Relaxed surfaces of GeCaLu2Si2Rh2 (Cmcm)

Miller indices refer to the conventional cell with roughly a = 4.2 Å, b = 36.4 Å, c = 4.1 Å. A slab's termination, or an adsorbate's site, needn't be the most stable one. Unless it was free, the lattice is the bulk crystal's, which may come from another functional.

A (010) slab (2 Ca, 2 Ge, 4 Lu, 4 Rh and 4 Si atoms), relaxed in r2SCAN with the first 7 atoms held:
16
Lattice="4.0055 0 0 0 4.1194 0 0 0 31.5079" pbc="T T F"
Lu 1.001 2.06 11.907
Lu 3.004 0 14.174
Si 1.001 2.06 14.92
Rh 1.001 0 16.334
Rh 3.004 2.06 16.328
Si 3.004 0 17.714
Lu 1.001 2.06 18.461
Lu 3.004 0 7.682
Si 1.001 2.06 8.331
Rh 1.001 0 9.716
Rh 3.004 2.06 9.728
Si 3.004 0 11.171
Ca 3.004 0 20.817
Ge 1.001 2.06 21.544
Ge 3.004 2.06 23.174
Ca 1.001 0 23.87
